Relaxed structures from a DFT study of interstitial C inside the layer in free-standing monolayer 2H-WS2

They can include metastable forms and reference structures, such as a clean host or a free molecule. Learned potentials proposed many of the starting structures, and made any amorphous part.

A slab (CS72W36, charge -1, net moment 1 μB), relaxed in r2SCAN+rVV10:
109
Lattice="19.0199 0 0 -9.5099 16.4717 0 0 0 19" pbc="T T F"
S 3.189 1.824 7.94
S 6.347 1.828 7.937
S 9.504 1.828 7.935
S 12.664 1.823 7.944
S 0.049 1.862 7.938
S 15.799 1.86 7.931
S 1.589 4.59 7.943
S 4.76 4.573 7.938
S 7.926 4.575 7.939
S 11.094 4.573 7.94
S 14.262 4.59 7.945
S -1.584 4.662 7.873
S -3.177 7.343 7.939
S 0.006 7.342 7.937
S 3.175 7.323 7.937
S 6.341 7.318 7.938
S 9.51 7.317 7.939
S 12.677 7.324 7.935
S -4.749 10.064 7.935
S -1.584 10.071 7.936
S 1.583 10.064 7.937
S 4.754 10.058 7.938
S 7.927 10.058 7.938
S 11.097 10.059 7.938
S -6.323 12.793 7.939
S -3.165 12.806 7.935
S -0.004 12.806 7.936
S 3.154 12.793 7.938
S 6.328 12.797 7.943
S 9.523 12.794 7.939
S -7.848 15.509 7.88
S -4.731 15.548 7.939
S -1.583 15.549 7.934
S 1.561 15.549 7.94
S 4.679 15.509 7.876
S 7.922 15.497 7.941
W 9.494 0.001 9.5
C 17.433 0.916 9.501
W 4.765 2.742 9.499
W 7.928 2.742 9.5
W 11.079 2.74 9.5
W 1.625 2.761 9.5
W 14.236 2.759 9.501
W -1.592 2.936 9.5
W -3.15 5.514 9.5
W -0.016 5.518 9.5
W 3.181 5.497 9.499
W 6.34 5.489 9.499
W 9.513 5.487 9.5
W 12.672 5.504 9.5
W -1.583 8.247 9.5
W 1.589 8.24 9.499
W 4.757 8.232 9.499
W 7.925 8.232 9.499
W 11.097 8.231 9.5
W 14.255 8.243 9.5
W -6.328 10.967 9.499
W -3.17 10.982 9.499
W 0.002 10.979 9.499
W 3.164 10.973 9.5
W 6.34 10.967 9.5
W 9.513 10.972 9.499
W -7.9 13.716 9.499
W -4.741 13.716 9.499
W -1.586 13.722 9.499
W 1.575 13.716 9.5
W 4.724 13.72 9.5
W 7.929 13.678 9.5
W -9.345 16.378 9.5
W 3.158 16.444 9.5
W 6.169 16.383 9.501
W -6.322 16.452 9.499
W -3.152 16.468 9.499
S 3.189 1.824 11.059
S 6.346 1.828 11.061
S 9.503 1.828 11.065
S 12.664 1.823 11.057
S 0.049 1.862 11.062
S 15.8 1.86 11.07
S 1.589 4.59 11.056
S 4.76 4.573 11.06
S 7.926 4.575 11.06
S 11.093 4.574 11.06
S 14.262 4.59 11.056
S -1.583 4.663 11.127
S -3.176 7.343 11.061
S 0.007 7.342 11.062
S 3.175 7.323 11.062
S 6.341 7.318 11.061
S 9.51 7.317 11.06
S 12.677 7.325 11.065
S -4.749 10.064 11.064
S -1.584 10.071 11.062
S 1.583 10.064 11.062
S 4.754 10.058 11.061
S 7.927 10.058 11.061
S 11.097 10.059 11.061
S -6.322 12.793 11.06
S -3.165 12.806 11.064
S -0.005 12.805 11.063
S 3.154 12.793 11.062
S 6.328 12.796 11.057
S 9.523 12.794 11.06
S -7.848 15.509 11.119
S -4.731 15.548 11.059
S -1.583 15.549 11.065
S 1.56 15.549 11.061
S 4.679 15.508 11.124
S 7.922 15.496 11.06

A slab (CS72W36, charge -1, net moment 1 μB), relaxed in r2SCAN+rVV10:
109
Lattice="19.0199 0 0 -9.5099 16.4717 0 0 0 19" pbc="T T F"
S 3.19 1.826 7.94
S 6.347 1.831 7.938
S 9.505 1.83 7.936
S 12.665 1.823 7.944
S 0.051 1.858 7.941
S 15.797 1.855 7.934
S 1.593 4.592 7.94
S 4.762 4.578 7.938
S 7.927 4.576 7.939
S 11.095 4.578 7.939
S 14.261 4.592 7.942
S -1.582 4.664 7.878
S -3.176 7.344 7.939
S 0.007 7.343 7.938
S 3.176 7.324 7.938
S 6.343 7.32 7.939
S 9.509 7.319 7.939
S 12.678 7.326 7.935
S -4.748 10.068 7.933
S -1.583 10.071 7.935
S 1.585 10.069 7.936
S 4.754 10.06 7.936
S 7.928 10.063 7.939
S 11.099 10.06 7.936
S -6.321 12.793 7.939
S -3.163 12.808 7.935
S -0.005 12.807 7.937
S 3.154 12.794 7.938
S 6.328 12.8 7.944
S 9.523 12.797 7.941
S -7.846 15.513 7.878
S 1.563 15.55 7.938
S 4.679 15.511 7.872
S 7.921 15.496 7.934
S -4.731 15.55 7.938
S -1.581 15.553 7.936
W 9.502 0.002 9.5
C 17.432 0.913 9.5
W 4.764 2.749 9.499
W 7.929 2.746 9.5
W 11.08 2.747 9.5
W 1.628 2.768 9.499
W 14.235 2.765 9.5
W -1.593 2.934 9.499
W -3.157 5.513 9.499
W -0.006 5.517 9.499
W 3.179 5.495 9.499
W 6.344 5.491 9.5
W 9.512 5.489 9.499
W 12.677 5.503 9.499
W -1.582 8.25 9.499
W 1.589 8.248 9.499
W 4.759 8.237 9.5
W 7.926 8.237 9.499
W 11.097 8.236 9.499
W -4.764 8.25 9.499
W -6.331 10.965 9.499
W -3.166 10.982 9.499
W 0.001 10.979 9.499
W 3.169 10.972 9.5
W 6.336 10.965 9.5
W 9.52 10.971 9.499
W -7.898 13.724 9.499
W -4.74 13.72 9.499
W -1.586 13.726 9.499
W 1.575 13.719 9.5
W 4.722 13.729 9.5
W 7.929 13.688 9.5
W -9.349 16.369 9.499
W 3.157 16.44 9.5
W 6.173 16.375 9.5
W -6.319 16.452 9.499
W -3.156 16.467 9.499
S 3.19 1.826 11.058
S 6.347 1.831 11.061
S 9.505 1.83 11.063
S 12.665 1.824 11.055
S 0.051 1.859 11.057
S 15.798 1.856 11.066
S 1.592 4.592 11.058
S 4.762 4.578 11.061
S 7.928 4.576 11.061
S 11.095 4.578 11.06
S 14.261 4.592 11.057
S -1.582 4.664 11.12
S -3.176 7.345 11.059
S 0.007 7.342 11.06
S 3.175 7.324 11.061
S 6.343 7.321 11.061
S 9.51 7.319 11.06
S 12.678 7.326 11.063
S -4.749 10.068 11.064
S -1.583 10.071 11.063
S 1.584 10.069 11.063
S 4.754 10.06 11.063
S 7.928 10.063 11.06
S 11.1 10.06 11.062
S -6.321 12.793 11.059
S -3.164 12.808 11.063
S -0.005 12.807 11.062
S 3.154 12.793 11.062
S 6.328 12.8 11.055
S 9.524 12.797 11.057
S -7.846 15.513 11.12
S -4.732 15.55 11.06
S 1.562 15.55 11.062
S 4.679 15.511 11.128
S 7.922 15.497 11.066
S -1.582 15.553 11.063

A slab (CS72W36, charge -2), relaxed in r2SCAN+rVV10:
109
Lattice="19.0199 0 0 -9.5099 16.4717 0 0 0 19" pbc="T T F"
S 8.001 14.961 7.461
S -0.478 1.417 8.076
S 6.307 12.727 8.229
S 9.498 1.842 8.345
S 12.665 1.857 8.341
S 15.753 1.946 8.311
S 0.003 7.311 8.35
S 3.157 7.298 8.337
S 6.338 7.297 8.339
S 4.742 10.031 8.295
S 7.939 10.026 8.311
S 11.12 10.036 8.334
S -4.745 10.058 8.339
S -1.586 10.066 8.327
S 1.577 10.056 8.309
S 9.583 12.721 8.271
S -6.319 12.806 8.329
S -3.171 12.816 8.33
S -0.009 12.815 8.307
S 3.158 12.81 8.267
S -1.596 15.567 8.334
S 1.583 15.573 8.301
S 4.798 15.605 8.267
S 6.311 1.833 8.36
S 3.08 1.856 8.414
S 1.557 4.518 8.378
S -1.555 4.575 8.353
S 4.739 4.56 8.374
S 7.919 4.569 8.358
S 11.095 4.58 8.362
S 14.26 4.605 8.361
S -3.161 7.318 8.351
S 9.516 7.304 8.352
S 12.686 7.316 8.358
S -7.929 15.573 8.366
S -4.774 15.576 8.359
C 8.019 16.381 8.433
W 7.934 13.672 9.706
W 15.872 0.118 9.822
W 3.171 10.983 9.849
W 6.331 10.958 9.844
W 4.778 13.733 9.786
W 3.16 0.007 9.941
W 6.337 0 9.913
W 9.513 -0.001 9.887
W 12.691 -0.001 9.862
W 0.024 0.07 9.93
W 4.74 2.739 9.945
W 7.914 2.739 9.916
W 11.085 2.744 9.915
W 17.437 2.711 9.869
W 14.234 2.784 9.928
W -3.162 5.494 9.916
W 0.031 5.502 9.937
W 3.159 5.495 9.93
W 6.334 5.485 9.919
W 9.507 5.485 9.922
W 12.68 5.499 9.929
W -4.745 8.238 9.913
W -1.577 8.246 9.904
W 1.585 8.245 9.896
W 4.749 8.229 9.887
W 7.922 8.224 9.899
W 11.099 8.229 9.915
W -6.33 10.974 9.897
W -3.162 10.987 9.895
W 0.006 10.989 9.876
W 9.525 10.952 9.878
W -4.748 13.729 9.902
W -1.58 13.729 9.885
W 1.592 13.733 9.85
W 11.09 13.712 9.866
W 1.565 2.8 10.046
S 6.364 12.831 11.337
S 7.913 15.505 11.307
S 1.6 10.091 11.436
S 4.752 10.08 11.422
S 7.913 10.074 11.437
S -6.349 12.809 11.449
S 0.023 12.821 11.431
S 3.207 12.831 11.384
S 9.468 12.821 11.381
S 1.606 15.546 11.426
S 4.791 15.546 11.38
S -0.028 1.848 11.511
S 3.173 1.823 11.53
S 6.339 1.822 11.487
S 9.505 1.815 11.468
S 12.67 1.801 11.465
S 15.845 1.85 11.465
S -1.577 4.568 11.47
S 1.595 4.634 11.539
S 4.752 4.582 11.489
S 7.919 4.57 11.481
S 11.092 4.57 11.486
S 14.271 4.599 11.494
S -3.153 7.328 11.473
S 0.006 7.347 11.477
S 3.173 7.342 11.467
S 6.332 7.327 11.464
S 9.503 7.322 11.475
S 12.686 7.332 11.483
S -4.743 10.074 11.465
S -1.571 10.084 11.454
S 11.098 10.07 11.462
S -3.159 12.815 11.457
S -7.917 15.512 11.49
S -4.751 15.547 11.479
S -1.572 15.55 11.456

A slab (CS72W36, charge -2, net moment 2 μB), relaxed in r2SCAN+rVV10:
109
Lattice="19.0199 0 0 -9.5099 16.4717 0 0 0 19" pbc="T T F"
S 7.925 15.515 7.242
S 3.155 1.823 8.547
S 6.334 1.83 8.534
S 9.518 1.83 8.534
S 12.697 1.823 8.547
S -1.584 4.556 8.543
S 1.577 4.56 8.539
S 4.752 4.573 8.532
S 7.926 4.578 8.529
S 11.1 4.573 8.531
S 14.275 4.56 8.539
S -3.169 7.316 8.53
S 0.001 7.316 8.53
S 3.171 7.323 8.529
S 6.341 7.327 8.529
S 9.511 7.327 8.529
S 12.681 7.323 8.529
S -4.757 10.071 8.529
S -1.584 10.069 8.528
S 1.589 10.071 8.529
S 4.764 10.082 8.533
S 7.926 10.089 8.54
S 11.088 10.082 8.533
S -6.353 12.826 8.543
S -3.175 12.817 8.532
S 0.007 12.817 8.532
S 3.185 12.826 8.543
S -4.772 15.561 8.541
S -1.584 15.561 8.533
S 1.604 15.561 8.541
S -0.017 1.781 8.57
S 15.87 1.781 8.57
S 6.358 12.851 8.554
S 9.494 12.851 8.554
S -7.976 15.567 8.565
S 4.808 15.567 8.565
C 7.927 15.605 8.931
W 6.337 0 10.093
W 9.515 0 10.093
W 1.577 2.737 10.112
W 4.75 2.746 10.096
W 7.926 2.747 10.09
W 11.102 2.746 10.096
W 14.276 2.737 10.112
W 17.436 2.739 10.121
W -3.165 5.488 10.095
W -0.003 5.488 10.095
W 3.168 5.49 10.09
W 6.34 5.493 10.087
W 9.513 5.493 10.087
W 12.684 5.49 10.09
W -4.753 8.239 10.087
W -1.584 8.237 10.087
W 1.586 8.239 10.087
W 4.757 8.244 10.088
W 7.926 8.246 10.09
W 11.095 8.244 10.088
W -6.341 10.986 10.093
W -3.17 10.983 10.088
W 0.002 10.983 10.088
W 3.173 10.986 10.093
W 6.341 10.999 10.103
W 9.511 10.999 10.103
W -7.93 13.739 10.116
W -4.758 13.73 10.097
W -1.584 13.73 10.09
W 1.59 13.73 10.097
W 4.763 13.739 10.116
W 7.926 13.779 10.126
W -6.354 16.469 10.113
W 3.186 16.469 10.113
W 6.368 16.444 10.162
W 9.484 16.444 10.163
S 4.756 4.58 11.649
S 7.926 4.58 11.646
S 11.096 4.58 11.649
S -3.17 7.324 11.648
S 0.002 7.324 11.648
S 3.171 7.325 11.646
S 6.34 7.325 11.646
S 9.512 7.325 11.646
S 12.681 7.325 11.645
S -4.753 10.067 11.648
S -1.584 10.069 11.646
S 1.585 10.067 11.648
S -3.168 12.811 11.65
S 0.001 12.811 11.65
S 0 1.841 11.69
S 3.171 1.833 11.665
S 6.34 1.832 11.65
S 9.512 1.832 11.65
S 12.681 1.833 11.664
S 15.852 1.84 11.69
S -1.584 4.584 11.664
S 1.584 4.58 11.656
S 14.268 4.58 11.656
S 4.757 10.07 11.653
S 7.926 10.074 11.654
S 11.096 10.07 11.653
S -6.336 12.81 11.661
S 3.168 12.81 11.661
S 6.343 12.816 11.675
S 9.509 12.816 11.675
S -7.914 15.549 11.696
S 4.747 15.549 11.696
S -4.752 15.557 11.659
S -1.584 15.559 11.65
S 1.584 15.557 11.659
S 7.926 15.55 11.758

A slab (CS72W36, charge -2), relaxed in HSE06:
109
Lattice="18.9535 0 0 -9.4768 16.4142 0 0 0 19" pbc="T T F"
S 7.969 14.895 7.464
S -0.503 1.39 8.059
S 6.282 12.678 8.228
S 9.465 1.836 8.348
S 12.619 1.852 8.343
S 15.694 1.938 8.31
S 3.148 7.273 8.341
S 6.317 7.272 8.343
S -4.727 10.022 8.34
S -1.58 10.03 8.329
S 1.572 10.02 8.311
S 4.726 9.995 8.297
S 7.911 9.989 8.311
S 11.082 9.999 8.334
S 9.552 12.672 8.269
S -6.295 12.759 8.327
S -3.16 12.772 8.331
S -0.009 12.77 8.309
S 3.145 12.763 8.267
S -1.591 15.514 8.336
S 1.576 15.519 8.303
S 4.775 15.551 8.267
S 6.29 1.829 8.364
S 3.07 1.856 8.42
S 1.557 4.505 8.382
S 4.724 4.545 8.378
S -1.545 4.559 8.353
S 7.892 4.554 8.362
S 11.056 4.564 8.365
S 14.209 4.588 8.361
S -3.15 7.292 8.351
S 0.005 7.286 8.352
S 9.484 7.278 8.354
S 12.642 7.29 8.359
S -7.896 15.521 8.361
S -4.755 15.523 8.359
C 7.983 16.323 8.426
W 7.906 13.624 9.695
W 15.814 0.116 9.815
W 3.161 10.945 9.846
W 6.31 10.919 9.839
W 1.586 13.685 9.847
W 4.76 13.683 9.78
W 3.151 0.006 9.936
W 6.315 0 9.911
W 9.479 0 9.886
W 12.645 0 9.858
W 0.02 0.065 9.914
W 4.726 2.731 9.945
W 7.887 2.73 9.916
W 11.046 2.735 9.913
W 17.375 2.697 9.859
W 14.184 2.773 9.923
W -3.149 5.473 9.91
W 0.033 5.484 9.935
W 3.151 5.478 9.93
W 6.314 5.467 9.918
W 9.475 5.466 9.92
W 12.636 5.48 9.926
W -4.728 8.208 9.909
W -1.571 8.217 9.9
W 1.581 8.217 9.895
W 4.734 8.201 9.885
W 7.896 8.195 9.896
W 11.062 8.2 9.911
W -6.307 10.935 9.892
W -3.151 10.948 9.891
W 9.492 10.913 9.872
W 0.006 10.951 9.873
W -4.733 13.681 9.896
W -1.575 13.681 9.882
W 11.052 13.663 9.857
W 1.562 2.796 10.05
S 6.343 12.788 11.325
S 7.884 15.449 11.295
S -1.565 10.049 11.446
S 4.736 10.047 11.415
S 7.886 10.04 11.429
S 1.595 10.057 11.429
S -6.329 12.766 11.437
S -3.149 12.77 11.448
S 0.023 12.776 11.424
S 3.198 12.788 11.375
S 9.434 12.778 11.367
S -1.567 15.495 11.449
S 1.601 15.492 11.418
S 4.775 15.49 11.368
S -0.029 1.837 11.498
S 3.165 1.814 11.524
S 6.318 1.815 11.482
S 9.472 1.808 11.462
S 12.626 1.795 11.457
S 15.792 1.842 11.453
S -1.569 4.545 11.456
S 1.591 4.625 11.536
S 4.738 4.567 11.484
S 7.893 4.554 11.476
S 11.054 4.554 11.479
S 14.223 4.583 11.484
S -3.141 7.3 11.464
S 0.007 7.322 11.469
S 3.163 7.319 11.461
S 6.311 7.303 11.458
S 9.472 7.297 11.468
S 12.643 7.306 11.475
S -4.727 10.039 11.456
S 11.06 10.035 11.453
S -7.892 15.457 11.474
S -4.735 15.492 11.47

A slab (CS72W36), relaxed in r2SCAN+rVV10:
109
Lattice="19.0199 0 0 -9.5099 16.4717 0 0 0 19" pbc="T T F"
S 12.68 1.832 7.442
S 15.855 1.835 7.438
S 0.018 1.851 7.441
S 11.096 4.576 7.446
S 14.268 4.578 7.446
S 6.338 7.318 7.446
S 9.512 7.319 7.442
S 12.684 7.321 7.446
S 1.58 10.062 7.449
S 4.748 10.06 7.439
S 7.922 10.06 7.431
S 11.102 10.067 7.438
S -6.312 12.815 7.441
S 3.162 12.808 7.439
S 6.327 12.804 7.421
S 9.497 12.802 7.402
S 7.91 15.549 7.402
S -7.885 15.579 7.417
S 1.582 15.556 7.446
S 4.749 15.556 7.431
S 3.166 1.79 7.54
S 6.327 1.822 7.475
S 9.506 1.83 7.453
S -1.582 4.576 7.453
S 1.588 4.572 7.467
S 4.751 4.574 7.465
S 7.923 4.571 7.453
S -3.17 7.32 7.453
S -0.002 7.318 7.455
S 3.166 7.317 7.454
S -4.753 10.068 7.453
S -1.587 10.065 7.455
S -3.171 12.814 7.467
S -0.005 12.809 7.454
S -4.791 15.573 7.54
S -1.588 15.553 7.465
W 9.516 0 9.016
W 12.683 -0.001 9.002
W -1.579 2.738 9.007
W 7.926 2.746 9.022
W 11.098 2.746 9.009
W 14.268 2.744 9.003
W 1.573 2.754 9.046
W 4.76 2.765 9.042
W -3.169 5.488 9.014
W -0.003 5.492 9.021
W 3.169 5.496 9.027
W 6.343 5.495 9.017
W 9.512 5.492 9.009
W 12.682 5.491 9.009
W -4.756 8.237 9.014
W -1.587 8.234 9.017
W 1.583 8.236 9.016
W 4.755 8.237 9.009
W 7.926 8.239 9.003
W 11.095 8.238 9.004
W -6.343 10.99 9.008
W -3.17 10.977 9.021
W 0 10.979 9.016
W 3.169 10.98 9.005
W 6.338 10.98 8.993
W 9.507 10.984 8.987
W -4.753 13.711 9.045
W -1.58 13.722 9.026
W 1.586 13.725 9.009
W 4.754 13.724 8.993
W 7.919 13.722 8.971
W 11.079 13.732 8.958
W -3.15 16.466 9.042
W 6.341 16.467 8.987
W 9.507 16.455 8.958
W -6.387 16.444 9.163
C -8.107 15.451 10.154
S 6.345 12.814 10.549
S 9.511 12.828 10.539
S 7.94 15.548 10.539
S -0.003 1.783 10.572
S 6.351 1.836 10.6
S 9.519 1.832 10.578
S 12.686 1.828 10.567
S 15.852 1.817 10.561
S 3.178 1.917 10.619
S -1.587 4.564 10.577
S 1.575 4.592 10.596
S 4.763 4.602 10.593
S 7.932 4.582 10.578
S 11.098 4.577 10.572
S 14.265 4.571 10.571
S -3.173 7.318 10.578
S -0.003 7.323 10.581
S 3.171 7.331 10.581
S 6.346 7.331 10.572
S 9.511 7.327 10.568
S 12.676 7.322 10.571
S -4.765 10.069 10.577
S -1.584 10.062 10.581
S 1.589 10.068 10.575
S 4.759 10.071 10.566
S 7.927 10.076 10.558
S 11.085 10.074 10.561
S -6.382 12.832 10.572
S -3.16 12.793 10.596
S 0.01 12.806 10.581
S 3.177 12.812 10.566
S -4.675 15.519 10.619
S -1.558 15.549 10.593
S 1.597 15.556 10.572
S 4.764 15.553 10.558
S -7.397 15.862 11.598

A slab (CS72W36), relaxed in HSE06:
109
Lattice="18.9535 0 0 -9.4768 16.4142 0 0 0 19" pbc="T T F"
S 15.799 1.829 7.447
S 4.731 10.025 7.447
S 7.894 10.025 7.439
S 11.064 10.031 7.447
S 3.15 12.763 7.447
S 6.305 12.758 7.429
S 9.463 12.756 7.412
S -7.856 15.526 7.433
S 4.732 15.502 7.439
S 7.883 15.495 7.413
S 0.018 1.844 7.453
S 3.154 1.785 7.548
S 6.305 1.816 7.481
S 9.472 1.824 7.46
S 12.635 1.825 7.45
S -1.577 4.559 7.463
S 1.58 4.556 7.476
S 4.733 4.558 7.472
S 7.895 4.555 7.46
S 11.057 4.56 7.454
S 14.218 4.562 7.455
S -3.159 7.295 7.462
S -0.003 7.293 7.464
S 3.154 7.291 7.462
S 6.315 7.292 7.454
S 9.478 7.293 7.45
S 12.639 7.296 7.456
S -4.737 10.033 7.463
S -1.583 10.029 7.464
S 1.573 10.027 7.458
S -6.291 12.771 7.453
S -3.161 12.769 7.476
S -0.006 12.764 7.462
S -4.775 15.516 7.548
S -1.583 15.498 7.472
S 1.576 15.501 7.454
W 9.482 -0.001 9.019
W 12.638 -0.001 9.005
W -1.575 2.728 9.013
W 7.898 2.736 9.024
W 11.058 2.736 9.012
W 14.217 2.734 9.008
W 4.742 2.754 9.044
W -3.159 5.469 9.019
W -0.003 5.473 9.026
W 3.157 5.477 9.03
W 6.32 5.476 9.019
W 9.478 5.472 9.012
W 12.636 5.471 9.013
W -4.74 8.208 9.019
W -1.582 8.206 9.022
W 1.577 8.207 9.02
W 4.737 8.208 9.012
W 7.898 8.209 9.006
W 11.056 8.209 9.008
W -3.159 10.939 9.026
W -0.001 10.94 9.02
W 3.157 10.941 9.009
W 6.315 10.941 8.996
W 9.473 10.944 8.991
W -6.322 10.95 9.014
W -1.575 13.674 9.03
W 1.58 13.677 9.013
W 4.736 13.676 8.996
W 7.89 13.673 8.976
W 11.039 13.684 8.966
W -3.141 16.408 9.044
W 6.318 16.41 8.991
W 9.474 16.396 8.967
W 1.569 2.746 9.05
W -4.735 13.663 9.051
W -6.363 16.388 9.166
C -8.079 15.396 10.161
S 6.322 12.768 10.548
S 9.474 12.78 10.54
S 7.908 15.492 10.54
S -0.004 1.778 10.573
S 6.329 1.83 10.598
S 9.485 1.826 10.576
S 12.64 1.821 10.566
S 15.795 1.811 10.561
S 3.167 1.913 10.618
S -1.583 4.549 10.578
S 1.57 4.578 10.596
S 4.746 4.585 10.591
S 7.903 4.565 10.576
S 11.058 4.56 10.571
S 14.214 4.554 10.571
S -3.163 7.293 10.578
S -0.003 7.298 10.581
S 3.16 7.306 10.579
S 6.323 7.305 10.571
S 9.477 7.3 10.566
S 12.631 7.296 10.572
S -4.749 10.033 10.578
S -1.578 10.027 10.581
S 1.583 10.033 10.575
S 4.742 10.036 10.564
S 7.898 10.039 10.556
S 11.045 10.037 10.561
S -3.148 12.748 10.596
S -6.361 12.786 10.574
S 0.01 12.762 10.58
S 3.165 12.767 10.564
S -4.656 15.464 10.618
S -1.553 15.496 10.591
S 1.591 15.501 10.57
S 4.746 15.498 10.556
S -7.353 15.816 11.588

A slab (CS72W36, charge +2), relaxed in HSE06:
109
Lattice="18.9535 0 0 -9.4768 16.4142 0 0 0 19" pbc="T T F"
S 3.229 1.835 7.937
S 6.342 1.836 7.937
S 9.453 1.837 7.937
S 12.565 1.835 7.937
S 0.095 1.854 7.923
S 15.699 1.855 7.922
S -1.579 4.526 7.937
S 1.608 4.566 7.94
S 4.759 4.582 7.939
S 7.897 4.584 7.938
S 11.036 4.582 7.939
S 14.186 4.567 7.94
S -3.16 7.27 7.943
S 0.001 7.27 7.943
S 3.168 7.304 7.939
S 6.323 7.32 7.939
S 9.472 7.32 7.939
S 12.627 7.304 7.939
S -4.73 10.014 7.94
S -1.579 10.005 7.94
S 1.572 10.015 7.94
S 4.736 10.042 7.939
S 11.059 10.042 7.939
S 7.898 10.059 7.945
S -3.145 12.745 7.937
S -0.013 12.745 7.937
S -6.287 12.752 7.944
S 3.129 12.753 7.943
S 6.302 12.793 7.942
S 9.494 12.793 7.942
S -7.725 15.481 7.88
S -4.663 15.49 7.931
S -1.579 15.491 7.934
S 1.505 15.491 7.931
S 4.568 15.482 7.88
S 7.898 15.573 8.009
W 3.269 -0.001 9.5
W 6.352 0.005 9.501
W 9.443 0.005 9.501
W 12.527 -0.001 9.5
C 17.375 0.359 9.499
W 1.653 2.748 9.5
W 14.141 2.749 9.5
W 17.374 2.723 9.499
W 4.778 2.756 9.501
W 7.897 2.758 9.501
W 11.017 2.756 9.5
W 0.002 5.442 9.5
W 15.793 5.442 9.5
W 3.179 5.485 9.5
W 6.327 5.497 9.501
W 9.468 5.497 9.501
W 12.616 5.486 9.5
W -1.579 8.182 9.5
W 1.58 8.194 9.5
W 4.743 8.223 9.5
W 7.897 8.232 9.501
W 11.052 8.223 9.501
W 14.215 8.194 9.5
W -6.304 10.932 9.5
W -3.152 10.923 9.5
W -0.006 10.923 9.5
W 3.146 10.932 9.5
W 6.306 10.969 9.5
W 9.489 10.969 9.5
W -7.85 13.698 9.5
W -4.704 13.67 9.5
W -1.579 13.665 9.501
W 1.546 13.67 9.5
W 4.692 13.699 9.5
W 7.898 13.662 9.5
W -9.161 16.379 9.5
W 6.004 16.381 9.499
S 7.898 15.573 10.989
S 3.229 1.835 11.063
S 6.342 1.836 11.064
S 9.453 1.837 11.064
S 12.566 1.835 11.063
S 0.095 1.854 11.076
S 15.699 1.855 11.077
S -1.579 4.525 11.063
S 1.608 4.566 11.06
S 4.759 4.582 11.062
S 7.897 4.584 11.063
S 11.036 4.582 11.062
S 14.187 4.567 11.06
S -3.159 7.269 11.058
S 0.001 7.269 11.058
S 3.167 7.304 11.061
S 6.323 7.32 11.062
S 9.472 7.32 11.062
S 12.628 7.304 11.062
S -4.73 10.014 11.061
S -1.579 10.005 11.061
S 1.572 10.015 11.061
S 4.736 10.042 11.061
S 11.059 10.042 11.062
S 7.898 10.059 11.055
S -3.145 12.745 11.064
S -0.013 12.745 11.064
S -6.287 12.752 11.057
S 3.129 12.753 11.057
S 6.302 12.793 11.058
S 9.494 12.793 11.058
S -7.726 15.481 11.12
S -4.663 15.49 11.07
S -1.579 15.491 11.067
S 1.505 15.49 11.07
S 4.569 15.482 11.119

A slab (CS72W36, charge +1, net moment 1 μB), relaxed in HSE06:
109
Lattice="18.9535 0 0 -9.4768 16.4142 0 0 0 19" pbc="T T F"
S 0.05 1.849 7.949
S 3.179 1.816 7.944
S 6.324 1.824 7.939
S 9.474 1.824 7.939
S 12.619 1.817 7.944
S 15.748 1.85 7.949
S 1.585 4.576 7.943
S 4.746 4.562 7.942
S 7.899 4.557 7.941
S 11.051 4.563 7.942
S 14.212 4.578 7.944
S -1.578 4.654 7.881
S -3.166 7.322 7.94
S 0.01 7.321 7.94
S 3.164 7.297 7.939
S 6.318 7.295 7.941
S 9.479 7.295 7.941
S 12.634 7.298 7.939
S -4.73 10.034 7.938
S -1.578 10.035 7.938
S 1.575 10.034 7.938
S 4.739 10.026 7.94
S 7.899 10.023 7.943
S 11.059 10.026 7.94
S -6.296 12.744 7.941
S 3.142 12.745 7.941
S -3.153 12.763 7.938
S -0.002 12.764 7.938
S 6.306 12.754 7.944
S 9.494 12.753 7.944
S -7.811 15.452 7.882
S -4.708 15.495 7.941
S -1.578 15.493 7.938
S 1.553 15.495 7.941
S 4.658 15.454 7.882
S 7.901 15.447 7.95
W 6.336 -0.001 9.501
W 9.463 0 9.501
C 17.379 0.91 9.499
W 4.75 2.735 9.5
W 7.899 2.733 9.501
W 11.048 2.736 9.5
W 1.618 2.755 9.5
W 14.179 2.757 9.5
W -1.577 2.927 9.499
W -3.148 5.503 9.5
W -0.008 5.503 9.5
W 3.166 5.478 9.5
W 6.324 5.473 9.501
W 9.473 5.474 9.501
W 12.631 5.479 9.5
W -4.745 8.22 9.5
W -1.578 8.22 9.5
W 1.59 8.219 9.5
W 4.739 8.207 9.501
W 7.899 8.2 9.501
W 11.059 8.207 9.501
W -6.308 10.928 9.501
W -3.152 10.945 9.501
W -0.003 10.945 9.501
W 3.153 10.928 9.501
W 6.316 10.933 9.501
W 9.483 10.933 9.501
W 7.9 13.635 9.5
W -7.862 13.669 9.501
W -4.724 13.67 9.501
W -1.578 13.672 9.501
W 1.569 13.671 9.501
W 4.707 13.67 9.5
W -9.305 16.316 9.5
W 6.154 16.317 9.5
W -6.292 16.388 9.5
W 3.137 16.389 9.5
S 0.049 1.85 11.05
S 15.749 1.85 11.049
S 7.9 15.447 11.05
S 3.179 1.816 11.057
S 6.323 1.824 11.062
S 9.474 1.824 11.062
S 12.619 1.817 11.056
S 1.584 4.577 11.056
S 4.746 4.562 11.058
S 7.899 4.557 11.061
S 11.051 4.562 11.059
S 14.213 4.577 11.056
S -1.578 4.654 11.118
S -3.166 7.321 11.06
S 0.01 7.321 11.06
S 3.164 7.297 11.062
S 6.318 7.295 11.061
S 9.479 7.295 11.061
S 12.634 7.297 11.062
S -4.73 10.034 11.064
S -1.578 10.034 11.063
S 1.575 10.034 11.063
S 4.739 10.026 11.062
S 7.899 10.023 11.059
S 11.059 10.026 11.062
S -6.296 12.744 11.061
S 3.142 12.745 11.06
S -3.153 12.763 11.064
S -0.002 12.763 11.064
S 6.306 12.754 11.057
S 9.494 12.753 11.057
S -7.812 15.453 11.119
S -4.708 15.495 11.06
S -1.578 15.494 11.064
S 1.554 15.496 11.06
S 4.658 15.455 11.118
